Relaxed structures from a DFT study of the reaction Hf(NEtMe)4 → Hf(NEtMe)3* + NEtMe* (dissociative adsorption) on bare TiN(100)

They can include metastable forms and reference structures, such as a clean host or a free molecule. Learned potentials proposed many of the starting structures, and made any amorphous part.

A slab (C12H32HfN56Ti52), relaxed in r2SCAN+rVV10 with the first 52 atoms held:
153
Lattice="10.77 0 0 0 10.77 0 0 0 27.5" pbc="T T F"
N 0 0 6
Ti 2.071 0.414 6
N 4.142 0.828 6
Ti 6.213 1.243 6
N 8.285 1.657 6
Ti 10.356 2.071 6
N 1.657 2.485 6
Ti 3.728 2.9 6
N 5.799 3.314 6
Ti 7.87 3.728 6
N 9.941 4.142 6
Ti 1.243 4.557 6
N 3.314 4.971 6
Ti 5.385 5.385 6
N 7.456 5.799 6
Ti 9.527 6.213 6
N 0.828 6.628 6
Ti 2.9 7.042 6
N 4.971 7.456 6
Ti 7.042 7.87 6
N 9.113 8.285 6
Ti 0.414 8.699 6
N 2.485 9.113 6
Ti 4.557 9.527 6
N 6.628 9.941 6
Ti 8.699 10.356 6
Ti 0 0 8.112
N 2.071 0.414 8.112
Ti 4.142 0.828 8.112
N 6.213 1.243 8.112
Ti 8.285 1.657 8.112
N 10.356 2.071 8.112
Ti 1.657 2.485 8.112
N 3.728 2.9 8.112
Ti 5.799 3.314 8.112
N 7.87 3.728 8.112
Ti 9.941 4.142 8.112
N 1.243 4.557 8.112
Ti 3.314 4.971 8.112
N 5.385 5.385 8.112
Ti 7.456 5.799 8.112
N 9.527 6.213 8.112
Ti 0.828 6.628 8.112
N 2.9 7.042 8.112
Ti 4.971 7.456 8.112
N 7.042 7.87 8.112
Ti 9.113 8.285 8.112
N 0.414 8.699 8.112
Ti 2.485 9.113 8.112
N 4.557 9.527 8.112
Ti 6.628 9.941 8.112
N 8.699 10.356 8.112
N 0.001 0.001 10.237
Ti 2.07 0.442 10.214
N 4.143 0.825 10.229
Ti 6.209 1.242 10.215
N 8.293 1.657 10.241
Ti 10.394 2.08 10.229
Ti 3.689 2.888 10.214
N 5.794 3.309 10.228
Ti 7.883 3.75 10.226
Ti 1.231 4.533 10.215
N 3.315 4.97 10.23
Ti 5.41 5.386 10.229
N 7.46 5.8 10.237
N 0.82 6.622 10.243
Ti 2.884 7.035 10.223
N 4.972 7.455 10.233
N 9.116 8.288 10.244
Ti 0.397 8.693 10.238
N 2.483 9.118 10.239
Ti 4.563 9.527 10.223
N 6.63 9.936 10.233
Ti 8.702 10.332 10.235
N 1.657 2.486 10.262
N 9.939 4.149 10.258
Ti 7.071 7.855 10.254
Ti 9.511 6.234 10.374
Ti 0.025 0.03 12.228
Ti 4.142 0.82 12.227
Ti 8.269 1.645 12.22
Ti 5.799 3.278 12.208
Ti 3.327 4.965 12.211
Ti 0.911 6.641 12.244
Ti 4.943 7.468 12.222
Ti 2.494 9.117 12.22
Ti 6.607 9.954 12.227
N 2.082 0.4 12.344
N 3.742 2.896 12.339
Ti 9.973 4.064 12.256
N 1.249 4.563 12.346
Ti 7.334 5.742 12.299
Ti 9.118 8.391 12.335
N 6.213 1.24 12.39
N 10.365 2.075 12.395
N 7.866 3.711 12.37
N 5.351 5.363 12.366
N 2.907 7.041 12.392
N 7.024 7.867 12.386
N 0.431 8.712 12.384
N 4.555 9.527 12.397
N 8.697 10.39 12.37
Ti 1.708 2.492 12.56
N 9.513 6.223 12.569
H 1.11 6.837 14.539
H 4.546 1.366 14.643
N 1.885 2.41 14.557
Hf 9.117 6.415 14.594
H 6.967 8.811 14.601
H 5.814 7.258 14.678
N 9.047 8.508 14.748
H 3.55 3.634 14.82
H 6.505 3.671 14.784
H 1.696 5.188 14.826
N 7.185 5.671 14.827
H 0.062 1.453 14.903
H 0.348 8.757 14.935
H 10.19 10.242 14.881
H 5.081 5.675 14.968
H 7.908 10.268 14.971
H 1.47 0.401 15.144
H 8.211 3.858 15.073
C 5.936 6.316 15.217
C 7.819 9.189 15.167
C 1.095 1.435 15.266
C 3.044 2.802 15.327
C 7.234 4.294 15.333
C 1.202 6.043 15.31
C 10.202 9.225 15.3
C 4.068 1.691 15.575
N 10.633 5.659 15.733
H 3.607 0.818 16.041
H 3.03 6.979 15.95
H 4.871 2.038 16.233
H 7.598 9.059 16.233
H 2.725 3.187 16.314
H 0.506 3.753 16.339
H 5.895 6.545 16.289
H 1.066 1.633 16.351
C 2.099 6.622 16.398
C 10.656 4.58 16.702
C 6.97 4.147 16.828
C 10.237 9.323 16.822
H 9.65 4.195 16.875
H 1.616 7.456 16.909
H 7.197 3.127 17.147
H 5.926 4.345 17.072
H 2.357 5.863 17.14
H 0.412 9.768 17.14
H 9.433 9.948 17.213
H 10.156 8.33 17.273
H 7.588 4.834 17.413
H 0.279 4.905 17.675

A slab (C12H32HfN56Ti52), relaxed in r2SCAN+rVV10 with the first 52 atoms held:
153
Lattice="10.77 0 0 0 10.77 0 0 0 27.5" pbc="T T F"
N 0 0 6
Ti 2.071 0.414 6
N 4.142 0.828 6
Ti 6.213 1.243 6
N 8.285 1.657 6
Ti 10.356 2.071 6
N 1.657 2.485 6
Ti 3.728 2.9 6
N 5.799 3.314 6
Ti 7.87 3.728 6
N 9.941 4.142 6
Ti 1.243 4.557 6
N 3.314 4.971 6
Ti 5.385 5.385 6
N 7.456 5.799 6
Ti 9.527 6.213 6
N 0.828 6.628 6
Ti 2.9 7.042 6
N 4.971 7.456 6
Ti 7.042 7.87 6
N 9.113 8.285 6
Ti 0.414 8.699 6
N 2.485 9.113 6
Ti 4.557 9.527 6
N 6.628 9.941 6
Ti 8.699 10.356 6
Ti 0 0 8.112
N 2.071 0.414 8.112
Ti 4.142 0.828 8.112
N 6.213 1.243 8.112
Ti 8.285 1.657 8.112
N 10.356 2.071 8.112
Ti 1.657 2.485 8.112
N 3.728 2.9 8.112
Ti 5.799 3.314 8.112
N 7.87 3.728 8.112
Ti 9.941 4.142 8.112
N 1.243 4.557 8.112
Ti 3.314 4.971 8.112
N 5.385 5.385 8.112
Ti 7.456 5.799 8.112
N 9.527 6.213 8.112
Ti 0.828 6.628 8.112
N 2.9 7.042 8.112
Ti 4.971 7.456 8.112
N 7.042 7.87 8.112
Ti 9.113 8.285 8.112
N 0.414 8.699 8.112
Ti 2.485 9.113 8.112
N 4.557 9.527 8.112
Ti 6.628 9.941 8.112
N 8.699 10.356 8.112
N 0.003 0.002 10.231
Ti 2.073 0.443 10.212
N 4.144 0.826 10.229
Ti 6.207 1.243 10.218
N 8.292 1.658 10.238
Ti 10.398 2.08 10.227
Ti 3.688 2.886 10.225
N 5.793 3.308 10.231
Ti 7.879 3.751 10.222
Ti 1.234 4.532 10.212
N 3.316 4.967 10.236
Ti 5.409 5.382 10.231
N 7.457 5.8 10.244
Ti 2.895 7.033 10.217
N 4.975 7.454 10.234
N 9.115 8.288 10.24
Ti 0.398 8.697 10.229
N 2.485 9.116 10.237
Ti 4.564 9.527 10.225
N 6.63 9.937 10.233
Ti 8.701 10.333 10.23
N 1.658 2.486 10.262
N 9.94 4.149 10.259
N 0.823 6.622 10.258
Ti 7.067 7.854 10.257
Ti 9.509 6.233 10.385
Ti 0.029 0.024 12.221
Ti 4.14 0.815 12.229
Ti 8.271 1.646 12.214
Ti 5.8 3.28 12.215
Ti 3.324 4.962 12.22
Ti 0.912 6.64 12.249
Ti 4.949 7.465 12.226
Ti 2.496 9.111 12.218
Ti 6.609 9.955 12.227
N 2.083 0.392 12.333
Ti 9.974 4.068 12.253
N 1.25 4.566 12.348
Ti 7.354 5.745 12.32
Ti 9.118 8.399 12.328
N 6.215 1.239 12.391
N 10.367 2.074 12.385
N 3.733 2.891 12.365
N 7.872 3.709 12.358
N 5.359 5.363 12.368
N 2.905 7.038 12.398
N 7.031 7.871 12.394
N 0.434 8.712 12.364
N 4.556 9.524 12.395
N 8.699 10.394 12.359
Ti 1.698 2.486 12.594
N 9.518 6.229 12.556
H 4.18 0.799 14.62
N 1.797 2.439 14.571
Hf 9.199 6.455 14.584
H 7.017 8.893 14.638
H 6.507 3.657 14.687
H 5.949 7.265 14.728
N 9.098 8.564 14.715
H 10.319 10.273 14.748
H 10.541 1.97 14.837
H 1.571 5.088 14.831
N 7.265 5.624 14.809
H 3.72 3.21 14.865
H 0.404 8.737 14.858
H 7.99 10.344 14.949
H 8.218 3.77 15.025
H 5.165 5.702 14.975
C 6.045 6.304 15.236
C 7.896 9.269 15.165
C 10.29 9.268 15.212
C 3.021 2.516 15.346
C 7.252 4.229 15.274
H 2.194 7.436 15.308
C 0.687 2.076 15.422
C 3.731 1.176 15.549
C 1.327 5.511 15.811
N 10.68 5.839 15.837
H 3.042 0.406 15.903
H 0.855 1.126 15.954
C 2.232 6.702 16.117
H 0.502 2.839 16.198
H 3.271 6.375 16.217
H 7.712 9.159 16.241
H 4.549 1.267 16.269
H 2.8 2.932 16.343
H 6.019 6.498 16.317
H 1.527 4.715 16.542
C 6.937 4.011 16.749
C 10.362 9.439 16.725
H 7.081 2.956 16.992
H 5.903 4.263 16.985
H 1.947 7.199 17.048
H 0.578 9.813 17.006
H 9.622 10.148 17.099
C 10.141 5.809 17.189
H 9.112 6.204 17.217
H 10.211 8.483 17.229
H 7.589 4.597 17.398
H 10.101 4.788 17.597
H 10.722 6.427 17.888

A slab (C12H32HfN56Ti52), relaxed in r2SCAN+rVV10 with the first 52 atoms held:
153
Lattice="10.77 0 0 0 10.77 0 0 0 27.5" pbc="T T F"
N 0 0 6
Ti 2.071 0.414 6
N 4.142 0.828 6
Ti 6.214 1.243 6
N 8.285 1.657 6
Ti 10.356 2.071 6
N 1.657 2.485 6
Ti 3.728 2.9 6
N 5.799 3.314 6
Ti 7.87 3.728 6
N 9.942 4.142 6
Ti 1.243 4.557 6
N 3.314 4.971 6
Ti 5.385 5.385 6
N 7.456 5.799 6
Ti 9.527 6.214 6
N 0.828 6.628 6
Ti 2.9 7.042 6
N 4.971 7.456 6
Ti 7.042 7.87 6
N 9.113 8.285 6
Ti 0.414 8.699 6
N 2.485 9.113 6
Ti 4.557 9.527 6
N 6.628 9.942 6
Ti 8.699 10.356 6
Ti 0 0 8.112
N 2.071 0.414 8.112
Ti 4.142 0.828 8.112
N 6.214 1.243 8.112
Ti 8.285 1.657 8.112
N 10.356 2.071 8.112
Ti 1.657 2.485 8.112
N 3.728 2.9 8.112
Ti 5.799 3.314 8.112
N 7.87 3.728 8.112
Ti 9.942 4.142 8.112
N 1.243 4.557 8.112
Ti 3.314 4.971 8.112
N 5.385 5.385 8.112
Ti 7.456 5.799 8.112
N 9.527 6.214 8.112
Ti 0.828 6.628 8.112
N 2.9 7.042 8.112
Ti 4.971 7.456 8.112
N 7.042 7.87 8.112
Ti 9.113 8.285 8.112
N 0.414 8.699 8.112
Ti 2.485 9.113 8.112
N 4.557 9.527 8.112
Ti 6.628 9.942 8.112
N 8.699 10.356 8.112
Ti 2.069 0.415 10.216
N 4.151 0.83 10.238
Ti 6.252 1.253 10.226
Ti 10.316 2.061 10.213
N 1.652 2.481 10.228
Ti 3.741 2.923 10.221
Ti 7.86 3.704 10.218
N 9.943 4.141 10.232
Ti 1.269 4.557 10.229
N 3.316 4.971 10.24
Ti 9.519 6.206 10.22
N 0.831 6.625 10.233
N 4.972 7.457 10.24
Ti 7.025 7.866 10.233
N 9.112 8.288 10.238
Ti 0.423 8.694 10.221
N 2.488 9.108 10.231
Ti 4.561 9.505 10.229
N 6.63 9.944 10.234
Ti 8.697 10.384 10.211
N 0.003 10.766 10.23
N 8.285 1.659 10.261
N 5.799 3.321 10.264
N 7.449 5.793 10.266
Ti 2.924 7.024 10.255
Ti 5.367 5.402 10.394
Ti 4.127 0.817 12.215
Ti 1.658 2.446 12.211
Ti 9.953 4.135 12.216
Ti 0.803 6.639 12.225
Ti 9.122 8.285 12.22
Ti 2.464 9.127 12.226
Ti 6.656 9.97 12.222
Ti 0.004 10.755 12.22
N 10.374 2.063 12.321
Ti 5.836 3.234 12.264
Ti 3.203 4.909 12.319
Ti 7.535 5.81 12.261
Ti 4.971 7.577 12.325
N 8.712 10.34 12.341
N 2.072 0.41 12.395
N 6.229 1.245 12.398
N 3.729 2.879 12.355
N 7.883 3.736 12.369
N 1.21 4.532 12.358
N 9.531 6.212 12.398
N 2.887 7.039 12.39
N 7.058 7.887 12.379
N 0.413 8.697 12.397
N 4.558 9.568 12.353
Ti 8.343 1.657 12.579
N 5.366 5.4 12.568
N 8.615 1.647 14.544
H 2.827 8.215 14.548
Hf 4.974 5.646 14.589
H 2.102 2.906 14.746
H 10.029 3.197 14.749
N 4.855 7.747 14.713
N 3.053 4.784 14.76
H 1.854 6.518 14.754
H 3.889 9.597 14.836
H 6.96 0.469 14.93
H 3.856 2.857 14.857
H 0.959 4.996 14.89
H 6.178 9.377 14.905
H 6.959 7.794 14.952
H 8.957 9.708 15.047
H 10.674 1.609 15.133
H 7.814 3.886 15.139
C 3.698 8.552 15.124
C 9.761 2.23 15.196
C 2.977 3.393 15.225
C 1.872 5.522 15.203
H 8.832 6.127 15.252
C 6.072 8.344 15.267
C 7.88 0.78 15.437
C 8.666 10.322 15.904
C 7.655 4.482 16.04
N 6.318 5.042 15.981
C 8.754 5.536 16.17
H 7.555 1.347 16.33
H 9.567 2.413 16.264
H 9.723 5.063 16.345
H 1.829 5.648 16.292
H 6.06 8.384 16.362
H 9.577 10.62 16.428
C 3.343 8.499 16.606
H 8.077 9.709 16.59
C 2.857 3.201 16.732
H 2.465 9.12 16.794
H 7.717 3.784 16.891
H 3.103 7.482 16.923
H 2.884 2.134 16.962
H 8.567 6.221 17.001
H 1.923 3.598 17.13
H 4.829 5.93 17.198
H 4.151 8.872 17.237
H 3.69 3.679 17.252
C 5.84 5.5 17.278
H 6.472 6.282 17.721
H 5.77 4.673 18.001
